Relaxed surfaces of CuNi2Al (Fm-3m)

Miller indices refer to the conventional cell with roughly a = 5.7 Å. A slab's termination, or an adsorbate's site, needn't be the most stable one. Unless it was free, the lattice is the bulk crystal's, which may come from another functional.

A (110) slab (6 Al, 6 Cu and 12 Ni atoms), relaxed in r2SCAN:
24
Lattice="3.9934 0 0 0 5.6475 0 0 0 24.1234" pbc="T T F"
Cu 0 0 6.984
Al 0 2.824 6.976
Ni 1.997 1.425 7.19
Ni 1.997 4.222 7.19
Ni 0 1.406 9.003
Ni 0 4.241 9.003
Al 1.997 0 9.124
Cu 1.997 2.824 9.136
Cu 0 0 11.01
Al 0 2.824 10.999
Ni 1.997 1.407 11.121
Ni 1.997 4.241 11.121
Ni 0 1.417 13.002
Ni 0 4.231 13.002
Al 1.997 0 13.124
Cu 1.997 2.824 13.113
Cu 0 0 14.988
Al 0 2.824 14.999
Ni 1.997 1.417 15.12
Ni 1.997 4.23 15.12
Ni 0 1.398 16.934
Ni 0 4.249 16.934
Al 1.997 0 17.148
Cu 1.997 2.824 17.139

A (331) slab (16 Al, 16 Cu and 32 Ni atoms), relaxed in r2SCAN:
64
Lattice="3.9934 0 0 0 17.4066 0 0 0 24.5049" pbc="T T F"
Cu 0 17.31 7.183
Ni 0 7.16 7.567
Ni 1.997 15.905 7.567
Al 1.997 5.851 7.693
Al 0 14.575 7.691
Ni 0 4.57 8.159
Ni 1.997 13.282 8.159
Cu 1.997 3.199 8.287
Cu 0 11.906 8.33
Ni 0 1.878 8.753
Ni 1.997 10.591 8.777
Al 1.997 0.513 8.886
Al 0 9.202 8.915
Ni 1.997 7.839 9.2
Ni 0 16.486 9.373
Cu 0 6.425 9.733
Cu 1.997 15.09 9.748
Ni 1.997 5.007 9.982
Ni 0 13.724 9.996
Al 0 3.677 10.347
Al 1.997 12.367 10.35
Ni 1.997 2.284 10.592
Ni 0 10.973 10.629
Cu 1.997 9.587 10.944
Cu 0 0.914 10.986
Ni 1.997 16.974 11.237
Ni 0 8.277 11.289
Al 1.997 6.885 11.542
Al 0 15.567 11.627
Ni 0 5.523 11.95
Ni 1.997 14.184 11.959
Cu 1.997 4.13 12.244
Cu 0 12.818 12.261
Ni 0 2.765 12.546
Ni 1.997 11.426 12.555
Al 1.997 1.382 12.878
Al 0 10.064 12.963
Ni 1.997 8.671 13.216
Ni 0 17.381 13.268
Cu 1.997 16.034 13.519
Cu 0 7.362 13.561
Ni 1.997 5.975 13.876
Ni 0 14.664 13.913
Al 0 4.582 14.155
Al 1.997 13.271 14.158
Ni 1.997 3.224 14.509
Ni 0 11.941 14.523
Cu 0 1.859 14.757
Cu 1.997 10.524 14.772
Ni 1.997 0.462 15.132
Ni 0 9.11 15.305
Al 1.997 7.746 15.59
Al 0 16.436 15.619
Ni 0 6.358 15.728
Ni 1.997 15.071 15.752
Cu 1.997 5.042 16.175
Cu 0 13.75 16.218
Ni 0 3.667 16.346
Ni 1.997 12.379 16.346
Al 1.997 2.373 16.814
Al 0 11.097 16.812
Ni 0 1.044 16.938
Ni 1.997 9.789 16.937
Cu 1.997 17.045 17.322

A (111) slab (4 Al, 4 Cu and 8 Ni atoms), relaxed in r2SCAN with the first 6 atoms held:
16
Lattice="3.9934 0 0 -1.9967 3.4583 0 0 0 26.3671" pbc="T T F"
Ni 1.997 1.153 11.146
Al 0 0 11.961
Ni 0 2.306 12.776
Cu 1.997 1.153 13.591
Ni 0 0 14.406
Al 0 2.306 15.221
Cu 0 0 7.166
Ni 0 2.306 8.001
Al 1.997 1.153 8.631
Ni 0 0 9.528
Cu 0 2.306 10.372
Ni 1.997 1.153 16.008
Cu 0 0 16.809
Ni 0 2.306 17.746
Al 1.997 1.153 18.483
Ni 0 0 19.113

A (210) slab (18 Al, 18 Cu and 36 Ni atoms, net moment 1.5 μB), relaxed in r2SCAN:
72
Lattice="5.6475 0 0 0 12.6281 0 0 0 25.5053" pbc="T T F"
Cu 0 12.618 7.135
Al 2.824 12.555 7.253
Ni 1.39 10.749 7.816
Ni 4.257 10.749 7.816
Ni 1.487 4.575 7.943
Ni 4.161 4.575 7.943
Cu 2.824 2.541 8.131
Al 0 2.658 8.199
Cu 0 8.77 8.181
Al 2.824 8.798 8.163
Ni 1.439 6.945 8.912
Ni 4.208 6.945 8.912
Ni 1.373 0.752 8.957
Ni 4.274 0.752 8.957
Al 0 11.436 9.645
Cu 2.824 11.449 9.647
Cu 0 5.14 9.709
Al 2.824 5.152 9.785
Ni 1.431 3.161 10.133
Ni 4.216 3.161 10.133
Ni 1.419 9.462 10.078
Ni 4.229 9.462 10.078
Al 2.824 1.28 10.849
Al 0 7.584 10.791
Cu 2.824 7.588 10.837
Cu 0 1.311 10.876
Ni 1.4 12.038 11.537
Ni 4.248 12.038 11.537
Ni 1.392 5.737 11.642
Ni 4.255 5.737 11.642
Al 0 3.759 12.048
Cu 0 10.065 11.975
Al 2.824 10.066 11.99
Cu 2.824 3.788 12.067
Ni 1.431 1.894 12.753
Ni 4.216 1.894 12.753
Ni 1.396 8.208 12.753
Ni 4.251 8.208 12.753
Cu 2.824 0.001 13.438
Al 0 0.029 13.458
Cu 0 6.352 13.531
Al 2.824 6.35 13.515
Ni 1.392 10.68 13.863
Ni 4.255 10.68 13.863
Ni 1.4 4.379 13.968
Ni 4.248 4.379 13.968
Cu 0 2.477 14.629
Al 2.824 2.509 14.656
Al 0 8.833 14.714
Cu 2.824 8.828 14.668
Ni 1.431 0.627 15.372
Ni 4.216 0.627 15.372
Ni 1.419 6.954 15.427
Ni 4.229 6.954 15.427
Al 2.824 11.265 15.72
Cu 0 11.277 15.796
Al 0 4.981 15.86
Cu 2.824 4.967 15.858
Ni 1.373 3.037 16.549
Ni 4.274 3.037 16.549
Ni 1.439 9.472 16.593
Ni 4.208 9.472 16.593
Al 0 1.131 17.306
Cu 0 7.646 17.324
Al 2.824 7.618 17.342
Cu 2.824 1.247 17.374
Ni 1.487 11.841 17.563
Ni 4.161 11.841 17.563
Ni 1.39 5.668 17.689
Ni 4.257 5.668 17.689
Al 2.824 3.862 18.253
Cu 0 3.799 18.37
